Relaxed structures: R-3c AlF3(0001) on P63/mmc WS2(0001)

4 cells of AlF3(0001) on 9 of WS2(0001), with [2-1-10] along [11-20]; the film is strained by −0.9% and −0.9% in the plane and +0.4% along its normal. The learned potential PET-MAD placed the film on the substrate, for up to three pairs of terminations. DFT then relaxed up to 6 Å on each side of the interface, with the rest of the substrate held and the rest of the film rigid, and the same atoms of each slab alone.

The interface (36 Al, 108 F, 72 S and 36 W atoms), relaxed in r2SCAN+rVV10:
252
Lattice="9.5022 0 0 -4.7511 8.2292 0 0 0 57.6" pbc="T T F"
S 1.585 0.913 6.904
S 4.752 0.913 6.904
S 7.92 0.913 6.904
S 0.001 3.656 6.904
S 3.169 3.656 6.904
S 6.336 3.656 6.904
S -1.583 6.399 6.904
S 1.585 6.399 6.904
S 4.752 6.399 6.904
W -0.001 1.827 8.466
W 3.167 1.827 8.466
W 6.334 1.827 8.466
W -1.584 4.57 8.466
W 1.583 4.57 8.466
W 4.751 4.57 8.466
W -3.168 7.314 8.466
W 0 7.314 8.466
W 3.167 7.314 8.466
S 1.584 0.914 10.028
S 4.751 0.914 10.028
S 7.919 0.914 10.028
S 0 3.657 10.028
S 3.168 3.657 10.028
S 6.335 3.657 10.028
S -1.584 6.4 10.028
S 1.584 6.4 10.028
S 4.751 6.4 10.028
S 0 1.829 13.081
S 3.167 1.829 13.081
S 6.335 1.829 13.081
S -1.584 4.572 13.081
S 1.584 4.572 13.081
S 4.751 4.572 13.081
S -3.167 7.315 13.081
S 0 7.315 13.081
S 3.167 7.315 13.081
W 1.584 0.914 14.642
W 4.751 0.914 14.642
W 7.918 0.914 14.642
W 0 3.657 14.642
W 3.167 3.657 14.642
W 6.335 3.657 14.642
W -1.584 6.401 14.642
W 1.584 6.401 14.642
W 4.751 6.401 14.642
S 0 1.829 16.204
S 3.167 1.829 16.204
S 6.335 1.829 16.204
S -1.584 4.572 16.204
S 1.584 4.572 16.204
S 4.751 4.572 16.204
S -3.167 7.315 16.204
S 0 7.315 16.204
S 3.167 7.315 16.204
S 1.584 0.914 19.29
S 4.751 0.914 19.29
S 7.918 0.914 19.29
S 0 3.657 19.29
S 3.167 3.657 19.29
S 6.335 3.657 19.29
S -1.584 6.401 19.29
S 1.584 6.401 19.29
S 4.751 6.401 19.29
W 0 1.829 20.852
W 3.167 1.829 20.852
W 6.335 1.829 20.852
W -1.584 4.572 20.852
W 1.584 4.572 20.852
W 4.751 4.572 20.852
W -3.167 7.315 20.852
W 0 7.315 20.852
W 3.167 7.315 20.852
S 1.584 0.914 22.414
S 4.751 0.914 22.414
S 7.918 0.914 22.414
S 0 3.657 22.414
S 3.167 3.657 22.414
S 6.335 3.657 22.414
S -1.584 6.401 22.414
S 1.584 6.401 22.414
S 4.751 6.401 22.414
S 3.167 0.001 25.505
S 6.34 0.003 25.507
S 1.583 2.732 25.51
S 4.751 2.739 25.516
S 7.917 2.732 25.514
S -0.003 5.479 25.495
S 3.171 5.485 25.504
S 6.332 5.48 25.505
S -4.751 8.228 25.511
W -0.001 1.823 27.077
W 3.168 1.825 27.076
W 6.333 1.825 27.079
W -1.584 4.566 27.064
W 1.581 4.569 27.058
W 4.749 4.569 27.072
W -3.165 7.309 27.065
W 0.004 7.308 27.059
W 3.167 7.313 27.07
S -1.585 2.744 28.64
S 4.748 2.745 28.642
S 1.581 2.751 28.631
S -3.162 5.483 28.627
S -0.001 5.479 28.62
S 3.156 5.484 28.624
S -4.745 8.219 28.636
S -1.573 8.213 28.624
S 1.579 8.219 28.633
F 2.136 1.116 31.168
F 4.66 5.111 31.169
F 7.905 0.724 31.32
F -1.411 5 31.499
F 0.974 6.22 31.602
F 5.291 1.394 31.711
Al 6.755 1.063 32.448
Al -0.135 5.356 32.499
Al 2.247 1.056 32.767
Al 4.642 5.162 32.772
F 6.597 2.53 33.502
F -3.492 8.098 33.533
F 1.674 2.458 33.589
F 3.664 3.976 33.554
F 1.324 4.907 33.605
F 6.129 4.98 33.607
F -0.73 6.626 33.614
F 4.045 6.568 33.566
F 3.681 0.851 33.673
F 8.384 0.855 33.706
F -0.915 4.095 33.711
F 1.331 8.13 33.651
Al 7.109 3.798 34.624
Al 2.203 3.832 34.671
Al -0.098 7.903 34.68
Al 4.545 7.97 34.653
F 0.424 1.065 35.703
F 5.153 1.055 35.712
F 3.181 2.687 35.673
F 7.938 2.658 35.725
F 5.585 3.546 35.651
F 0.813 3.57 35.741
F -1.995 5.183 35.712
F 2.786 5.184 35.689
F 0.794 6.75 35.718
F 5.54 6.81 35.662
F -1.572 7.699 35.719
F 3.165 7.673 35.739
Al 4.637 2.442 36.732
Al -2.513 6.553 36.738
Al -0.127 2.427 36.757
Al 2.244 6.542 36.76
F 3.692 1.306 37.795
F 8.444 1.306 37.795
F 1.315 2.19 37.794
F 6.066 2.19 37.794
F -0.64 3.802 37.796
F 4.111 3.802 37.796
F 1.317 5.42 37.795
F 6.068 5.42 37.795
F -1.061 6.304 37.794
F 3.69 6.304 37.794
F -3.015 7.917 37.796
F 1.736 7.917 37.796
Al 2.248 1.061 38.838
Al 6.999 1.061 38.838
Al -0.128 5.175 38.838
Al 4.623 5.175 38.838
F 0.802 0.819 39.881
F 5.553 0.819 39.881
F 2.758 2.434 39.882
F 7.509 2.434 39.882
F 0.805 4.046 39.881
F 5.556 4.046 39.881
F -1.573 4.934 39.881
F 3.178 4.934 39.881
F 0.382 6.549 39.882
F 5.133 6.549 39.882
F -1.57 8.16 39.881
F 3.181 8.16 39.881
Al 2.248 3.804 40.926
Al 6.999 3.804 40.926
Al -0.128 7.919 40.926
Al 4.623 7.919 40.926
F 4.111 1.059 41.971
F 8.863 1.059 41.971
F 1.317 2.677 41.971
F 6.068 2.677 41.971
F -1.061 3.561 41.97
F 3.69 3.561 41.97
F 1.736 5.174 41.971
F 6.487 5.174 41.971
F -1.059 6.792 41.971
F 3.692 6.792 41.971
F -3.436 7.676 41.97
F 1.315 7.676 41.97
Al -0.128 2.432 43.014
Al 4.623 2.432 43.014
Al -2.503 6.547 43.014
Al 2.248 6.547 43.014
F 0.805 1.303 44.057
F 5.556 1.303 44.057
F 3.178 2.19 44.056
F 7.929 2.19 44.056
F 0.382 3.806 44.057
F 5.134 3.806 44.057
F -1.57 5.417 44.057
F 3.181 5.417 44.057
F 0.802 6.305 44.056
F 5.553 6.305 44.056
F -1.993 7.92 44.057
F 2.758 7.92 44.057
Al 2.246 1.068 45.089
Al 7 1.054 45.114
Al -0.127 5.169 45.114
Al 4.622 5.182 45.089
F 3.696 0.849 46.121
F 3.693 4.059 46.129
F 6.072 4.963 46.121
F -3.434 8.173 46.129
F 8.446 0.798 46.2
F 1.704 2.428 46.151
F 6.473 2.43 46.151
F -1.081 4.047 46.162
F 1.319 4.913 46.2
F -0.654 6.545 46.151
F 4.08 6.543 46.151
F 1.294 8.162 46.162
Al 2.308 3.749 47.205
Al 6.934 3.823 47.194
Al -0.193 7.938 47.194
Al 4.683 7.864 47.205
F 3.252 2.629 48.149
F -3.875 6.744 48.149
F 7.908 2.647 48.204
F 5.488 3.619 48.227
F 0.781 6.762 48.204
F -1.639 7.734 48.227
F 5.133 0.978 48.291
F 0.855 3.566 48.314
F -1.994 5.092 48.291
F 3.231 7.681 48.314
F 0.405 0.997 48.363
F 2.78 5.111 48.363
Al -0.163 2.433 49.139
Al 2.212 6.547 49.139
Al 4.807 2.378 49.376
Al -2.32 6.493 49.376
F 6.26 2.225 50.192
F -0.867 6.339 50.192
F 3.618 2.34 50.533
F -3.509 6.454 50.533
F -0.139 2.598 50.754
F 2.237 6.713 50.754

The strained slab of R-3c AlF3(0001) alone (36 Al and 108 F atoms), relaxed in r2SCAN+rVV10:
144
Lattice="9.5022 0 0 -4.7511 8.2292 0 0 0 33.6" pbc="T T F"
F 2.247 1.083 7.005
F 4.627 5.194 6.985
F 7.888 0.57 7.234
F 0.805 4.973 7.206
F 5.363 1.382 7.586
F -1.793 5.485 7.588
Al 6.802 1.057 8.372
Al -0.335 5.227 8.367
Al 2.271 1.094 8.611
Al 4.637 5.212 8.591
F 1.681 2.509 9.417
F 6.526 2.498 9.437
F 3.617 4.058 9.387
F 4.071 6.627 9.41
F -3.497 8.166 9.402
F 3.696 0.85 9.537
F -1.014 3.995 9.496
F 6.057 4.954 9.521
F -0.626 6.63 9.457
F 1.363 8.102 9.532
F 8.381 0.909 9.595
F 1.231 5.015 9.6
Al 7.044 3.789 10.531
Al 2.178 3.888 10.524
Al 4.555 7.997 10.527
Al -0.087 7.904 10.554
F 3.17 2.72 11.529
F 5.549 6.824 11.526
F 0.42 1.079 11.587
F 5.136 1.069 11.583
F 7.923 2.671 11.612
F 0.801 3.562 11.606
F 5.564 3.559 11.564
F -1.988 5.19 11.568
F 2.8 5.198 11.585
F 0.788 6.777 11.624
F -1.568 7.683 11.576
F 3.168 7.685 11.607
Al -0.133 2.438 12.638
Al 4.611 2.449 12.613
Al -2.517 6.559 12.613
Al 2.243 6.552 12.639
F 3.685 1.314 13.674
F 8.436 1.314 13.674
F 1.307 2.198 13.673
F 6.058 2.198 13.673
F -0.647 3.811 13.674
F 4.104 3.811 13.674
F 1.31 5.428 13.674
F 6.061 5.428 13.674
F -1.068 6.312 13.673
F 3.683 6.312 13.673
F -3.023 7.925 13.674
F 1.728 7.925 13.674
Al 2.24 1.069 14.717
Al 6.991 1.069 14.717
Al -0.135 5.184 14.717
Al 4.616 5.184 14.717
F 0.795 0.827 15.759
F 5.546 0.827 15.759
F 2.751 2.442 15.76
F 7.502 2.442 15.76
F 0.798 4.054 15.76
F 5.549 4.054 15.76
F -1.581 4.942 15.759
F 3.17 4.942 15.759
F 0.375 6.557 15.76
F 5.126 6.557 15.76
F -1.578 8.168 15.76
F 3.173 8.168 15.76
Al 2.24 3.812 16.804
Al 6.991 3.812 16.804
Al -0.135 7.927 16.804
Al 4.616 7.927 16.804
F 4.104 1.067 17.85
F 8.855 1.067 17.85
F 1.31 2.685 17.849
F 6.061 2.685 17.849
F -1.068 3.569 17.849
F 3.683 3.569 17.849
F 1.728 5.182 17.85
F 6.479 5.182 17.85
F -1.066 6.8 17.849
F 3.685 6.8 17.849
F -3.444 7.684 17.849
F 1.307 7.684 17.849
Al -0.135 2.441 18.892
Al 4.616 2.441 18.892
Al -2.511 6.555 18.892
Al 2.24 6.555 18.892
F 0.798 1.311 19.936
F 5.549 1.311 19.936
F 3.17 2.199 19.935
F 7.921 2.199 19.935
F 0.375 3.814 19.936
F 5.126 3.814 19.936
F -1.578 5.425 19.936
F 3.173 5.425 19.936
F 0.795 6.313 19.935
F 5.546 6.313 19.935
F -2.001 7.928 19.936
F 2.75 7.928 19.936
Al 2.239 1.076 20.968
Al 6.992 1.063 20.993
Al -0.134 5.177 20.993
Al 4.614 5.19 20.968
F 3.689 0.857 22
F 1.697 2.436 22.03
F 6.465 2.438 22.03
F -1.089 4.056 22.041
F 3.685 4.067 22.008
F 6.064 4.971 22
F -0.661 6.553 22.03
F 4.072 6.551 22.03
F -3.441 8.181 22.008
F 1.287 8.17 22.041
F 8.438 0.806 22.078
F 1.311 4.921 22.078
Al 2.3 3.757 23.084
Al 6.927 3.831 23.072
Al -0.2 7.946 23.072
Al 4.676 7.872 23.084
F 3.244 2.637 24.028
F -3.882 6.752 24.028
F 7.9 2.655 24.083
F 5.481 3.627 24.105
F 0.774 6.77 24.083
F -1.646 7.742 24.105
F 0.397 1.005 24.242
F 5.125 0.986 24.17
F 0.848 3.574 24.193
F -2.001 5.1 24.17
F 2.772 5.12 24.242
F 3.223 7.689 24.193
Al -0.171 2.441 25.018
Al 2.205 6.555 25.018
Al 4.799 2.387 25.255
Al -2.327 6.501 25.255
F 6.252 2.233 26.071
F -0.875 6.347 26.071
F 3.61 2.348 26.412
F -3.517 6.462 26.412
F -0.146 2.606 26.633
F 2.229 6.721 26.633

The interface (36 Al, 108 F, 72 S and 36 W atoms), relaxed in r2SCAN+rVV10:
252
Lattice="9.5022 0 0 -4.7511 8.2292 0 0 0 60.48" pbc="T T F"
S 1.585 0.913 7.369
S 4.752 0.913 7.369
S 7.92 0.913 7.369
S 0.001 3.656 7.369
S 3.169 3.656 7.369
S 6.336 3.656 7.369
S -1.583 6.399 7.369
S 1.585 6.399 7.369
S 4.752 6.399 7.369
W -0.001 1.827 8.93
W 3.167 1.827 8.93
W 6.334 1.827 8.93
W -1.584 4.57 8.93
W 1.583 4.57 8.93
W 4.751 4.57 8.93
W -3.168 7.314 8.93
W 0 7.314 8.93
W 3.167 7.314 8.93
S 1.584 0.914 10.493
S 4.751 0.914 10.493
S 7.919 0.914 10.493
S 0 3.657 10.493
S 3.168 3.657 10.493
S 6.335 3.657 10.493
S -1.584 6.4 10.493
S 1.584 6.4 10.493
S 4.751 6.4 10.493
S 0 1.829 13.545
S 3.167 1.829 13.545
S 6.335 1.829 13.545
S -1.584 4.572 13.545
S 1.584 4.572 13.545
S 4.751 4.572 13.545
S -3.167 7.315 13.545
S 0 7.315 13.545
S 3.167 7.315 13.545
W 1.584 0.914 15.107
W 4.751 0.914 15.107
W 7.918 0.914 15.107
W 0 3.657 15.107
W 3.167 3.657 15.107
W 6.335 3.657 15.107
W -1.584 6.401 15.107
W 1.584 6.401 15.107
W 4.751 6.401 15.107
S 0 1.829 16.669
S 3.167 1.829 16.669
S 6.335 1.829 16.669
S -1.584 4.572 16.669
S 1.584 4.572 16.669
S 4.751 4.572 16.669
S -3.167 7.315 16.669
S 0 7.315 16.669
S 3.167 7.315 16.669
S 1.584 0.914 19.755
S 4.751 0.914 19.755
S 7.918 0.914 19.755
S 0 3.657 19.755
S 3.167 3.657 19.755
S 6.335 3.657 19.755
S -1.584 6.401 19.755
S 1.584 6.401 19.755
S 4.751 6.401 19.755
W 0 1.829 21.317
W 3.167 1.829 21.317
W 6.335 1.829 21.317
W -1.584 4.572 21.317
W 1.584 4.572 21.317
W 4.751 4.572 21.317
W -3.167 7.315 21.317
W 0 7.315 21.317
W 3.167 7.315 21.317
S 1.584 0.914 22.879
S 4.751 0.914 22.879
S 7.918 0.914 22.879
S 0 3.657 22.879
S 3.167 3.657 22.879
S 6.335 3.657 22.879
S -1.584 6.401 22.879
S 1.584 6.401 22.879
S 4.751 6.401 22.879
S 0.009 1.808 25.957
S 3.178 1.816 25.961
S 6.345 1.814 25.962
S -1.579 4.553 25.952
S 1.597 4.557 25.954
S 4.759 4.556 25.963
S -3.158 7.3 25.954
S 0.012 7.305 25.951
S 3.18 7.303 25.96
W 1.595 0.899 27.521
W 4.761 0.899 27.522
W 7.929 0.9 27.527
W 0.008 3.642 27.517
W 3.175 3.643 27.528
W 6.344 3.643 27.525
W -1.569 6.383 27.511
W 1.592 6.387 27.515
W 4.762 6.385 27.523
S 0.013 1.814 29.088
S 3.178 1.809 29.086
S 6.343 1.813 29.09
S -1.574 4.561 29.085
S 1.586 4.565 29.078
S 4.762 4.559 29.089
S -3.142 7.292 29.07
S 0.01 7.299 29.082
S 3.173 7.296 29.084
F 2.906 3.685 31.626
F -4.439 7.913 31.621
Al 2.801 3.702 33.236
Al -4.384 7.847 33.232
F -0.999 2.337 33.936
F 5.864 3.223 33.869
F 1.359 6.449 33.95
F -1.249 7.336 33.859
F 1.08 0.946 34.035
F 3.594 2.391 34.031
F 1.265 3.5 33.956
F 3.453 5.064 34.035
F -3.538 6.535 33.974
F 3.611 7.626 33.992
Al 0.276 2.35 35.011
Al 2.634 6.46 35.023
Al 5.086 2.448 35.108
Al -2.052 6.573 35.084
F -2.951 5.331 36.02
F -0.613 6.172 36.042
F -0.533 1.178 36.145
F 4.194 1.203 36.05
F 6.536 2.062 36.051
F 1.782 2.162 36.076
F -0.191 3.722 36.069
F 4.526 3.756 36.133
F 1.835 5.276 36.139
F 4.15 6.271 36.078
F 2.175 7.834 36.093
F -2.602 7.874 36.122
Al 2.713 1.034 37.124
Al 7.481 0.968 37.123
Al 0.347 5.084 37.114
Al 5.088 5.151 37.122
F 6.033 4.003 38.145
F 1.28 0.783 38.188
F 6.028 0.753 38.173
F 3.257 2.391 38.157
F 7.965 2.369 38.16
F 1.266 3.962 38.185
F -1.097 4.865 38.171
F 3.656 4.898 38.188
F 0.829 6.484 38.155
F 5.633 6.501 38.16
F -1.103 8.118 38.159
F 3.642 8.073 38.192
Al -2.031 3.746 39.215
Al 2.72 3.746 39.215
Al -4.407 7.86 39.215
Al 0.344 7.86 39.215
F -0.168 1.001 40.26
F 4.584 1.001 40.26
F 1.789 2.619 40.26
F 6.54 2.619 40.26
F -0.589 3.503 40.259
F 4.162 3.503 40.259
F -2.543 5.115 40.26
F 2.208 5.115 40.26
F -0.586 6.733 40.26
F 4.165 6.733 40.26
F -2.964 7.617 40.259
F 1.787 7.617 40.259
Al 0.344 2.374 41.303
Al 5.095 2.374 41.303
Al -2.031 6.488 41.303
Al 2.72 6.488 41.303
F 1.277 1.244 42.346
F 6.028 1.244 42.346
F -1.101 2.132 42.345
F 3.65 2.132 42.345
F 0.854 3.747 42.346
F 5.606 3.747 42.346
F -1.098 5.359 42.346
F 3.653 5.359 42.346
F -3.477 6.247 42.345
F 1.274 6.247 42.345
F -1.521 7.862 42.346
F 3.23 7.862 42.346
Al 2.72 1.002 43.39
Al 7.471 1.002 43.39
Al 0.344 5.117 43.39
Al 5.095 5.117 43.39
F 4.162 0.76 44.435
F 8.914 0.76 44.435
F 2.208 2.372 44.436
F 6.959 2.372 44.436
F -0.586 3.99 44.435
F 4.165 3.99 44.435
F 1.787 4.874 44.435
F 6.538 4.874 44.435
F -0.168 6.487 44.436
F 4.584 6.487 44.436
F -2.962 8.105 44.435
F 1.789 8.105 44.435
Al -2.031 3.745 45.478
Al 2.72 3.745 45.478
Al -4.407 7.86 45.478
Al 0.344 7.86 45.478
F 0.874 1.018 46.508
F 5.605 1.002 46.523
F -1.082 2.622 46.539
F 3.632 2.598 46.514
F 6.028 3.482 46.536
F -1.522 5.116 46.523
F 3.25 5.132 46.508
F -3.495 6.712 46.514
F 1.294 6.737 46.539
F -1.098 7.596 46.536
F 1.283 3.54 46.551
F 3.659 7.655 46.551
Al 0.377 2.385 47.572
Al 5.063 2.363 47.581
Al -2.064 6.477 47.581
Al 2.753 6.499 47.572
F -0.538 1.199 48.576
F 4.159 1.212 48.622
F 1.805 2.133 48.636
F 4.5 3.75 48.571
F -2.968 5.326 48.622
F 1.837 5.314 48.576
F 4.18 6.248 48.636
F -2.627 7.864 48.571
F 6.485 2.082 48.65
F -0.206 3.741 48.669
F -0.642 6.197 48.65
F 2.17 7.855 48.669
Al 7.545 1.03 49.599
Al 0.418 5.144 49.599
Al 2.74 0.929 49.694
Al 5.115 5.044 49.694
F 1.129 0.923 50.724
F 3.24 2.366 50.737
F 1.106 3.842 50.71
F 3.505 5.038 50.724
F 5.615 6.481 50.737
F 3.481 7.956 50.71
F 7.8 2.106 50.838
F 5.772 3.949 50.769
F 0.673 6.22 50.838
F -1.355 8.063 50.769
Al 2.647 3.777 51.503
Al -4.48 7.892 51.503
F 2.566 3.709 53.129
F 4.942 7.824 53.129

The strained slab of R-3c AlF3(0001) alone (36 Al and 108 F atoms), relaxed in r2SCAN+rVV10:
144
Lattice="9.5022 0 0 -4.7511 8.2292 0 0 0 35.84" pbc="T T F"
F 2.842 3.693 7.167
F -4.289 7.806 7.165
Al 2.795 3.69 8.783
Al -4.333 7.807 8.781
F -1.009 2.346 9.524
F 5.876 3.243 9.459
F 1.271 3.479 9.525
F 1.367 6.457 9.525
F -1.255 7.358 9.457
F 3.646 7.596 9.525
F 1.076 0.935 9.591
F 3.61 2.385 9.573
F 3.451 5.046 9.596
F -3.52 6.502 9.573
Al 0.277 2.338 10.585
Al 2.654 6.454 10.586
Al 5.087 2.454 10.679
Al -2.043 6.57 10.679
F 4.186 1.211 11.612
F 1.788 2.145 11.644
F 6.533 2.056 11.621
F -0.175 3.72 11.644
F -2.941 5.325 11.613
F -0.597 6.17 11.623
F 4.167 6.257 11.64
F 2.199 7.837 11.643
F -0.528 1.167 11.717
F 4.529 3.76 11.705
F 1.845 5.281 11.713
F -2.602 7.876 11.703
Al 2.719 1.033 12.702
Al 7.485 0.964 12.693
Al 0.358 5.079 12.692
Al 5.095 5.147 12.703
F 6.036 0.749 13.746
F 3.267 2.391 13.725
F 7.971 2.362 13.732
F 6.032 4.002 13.733
F -1.092 4.863 13.744
F 0.842 6.477 13.732
F 5.643 6.504 13.727
F -1.096 8.118 13.735
F 1.291 0.784 13.771
F 1.269 3.959 13.768
F 3.667 4.898 13.771
F 3.646 8.075 13.768
Al -2.024 3.742 14.788
Al 2.727 3.742 14.788
Al -4.399 7.856 14.788
Al 0.352 7.856 14.788
F -0.16 0.997 15.834
F 4.591 0.997 15.834
F 1.796 2.615 15.833
F 6.547 2.615 15.833
F -0.581 3.499 15.833
F 4.17 3.499 15.833
F -2.536 5.111 15.834
F 2.215 5.111 15.834
F -0.579 6.729 15.833
F 4.172 6.729 15.833
F -2.957 7.613 15.833
F 1.794 7.613 15.833
Al 0.351 2.37 16.876
Al 5.103 2.37 16.876
Al -2.024 6.484 16.876
Al 2.727 6.484 16.876
F 1.285 1.24 17.919
F 6.036 1.24 17.919
F -1.094 2.128 17.919
F 3.657 2.128 17.919
F 0.862 3.743 17.92
F 5.613 3.743 17.92
F -1.091 5.355 17.919
F 3.66 5.355 17.919
F -3.47 6.243 17.919
F 1.282 6.243 17.919
F -1.514 7.858 17.92
F 3.237 7.858 17.92
Al 2.727 0.999 18.964
Al 7.478 0.999 18.964
Al 0.352 5.113 18.964
Al 5.103 5.113 18.964
F 4.17 0.756 20.009
F 8.921 0.756 20.009
F 2.215 2.368 20.01
F 6.966 2.368 20.01
F -0.579 3.986 20.009
F 4.172 3.986 20.009
F 1.794 4.87 20.009
F 6.545 4.87 20.009
F -0.16 6.483 20.01
F 4.591 6.483 20.01
F -2.955 8.101 20.009
F 1.796 8.101 20.009
Al -2.024 3.741 21.052
Al 2.727 3.741 21.052
Al -4.4 7.856 21.052
Al 0.351 7.856 21.052
F 0.881 1.014 22.082
F 5.612 0.998 22.096
F -1.074 2.618 22.112
F 3.639 2.594 22.087
F 1.29 3.536 22.125
F 6.036 3.478 22.11
F -1.515 5.112 22.096
F 3.257 5.128 22.082
F -3.487 6.708 22.087
F 1.301 6.733 22.112
F -1.091 7.592 22.11
F 3.666 7.651 22.125
Al 0.384 2.381 23.146
Al 2.76 6.495 23.146
Al 5.07 2.359 23.154
Al -2.056 6.473 23.154
F -0.531 1.195 24.149
F 4.507 3.746 24.144
F 1.844 5.31 24.149
F -2.62 7.86 24.144
F 4.166 1.208 24.196
F 1.812 2.13 24.209
F 6.492 2.078 24.224
F -0.199 3.737 24.242
F -2.961 5.322 24.196
F -0.635 6.193 24.224
F 4.188 6.244 24.209
F 2.177 7.851 24.242
Al 7.552 1.026 25.173
Al 0.425 5.141 25.173
Al 2.747 0.925 25.268
Al 5.122 5.04 25.268
F 1.136 0.919 26.297
F 3.247 2.362 26.31
F 1.113 3.838 26.284
F 5.779 3.945 26.343
F 3.512 5.034 26.297
F 5.623 6.477 26.31
F 3.488 7.952 26.284
F -1.347 8.06 26.343
F 7.807 2.102 26.411
F 0.681 6.216 26.411
Al 2.654 3.773 27.076
Al -4.473 7.888 27.076
F 2.573 3.705 28.702
F 4.949 7.82 28.702
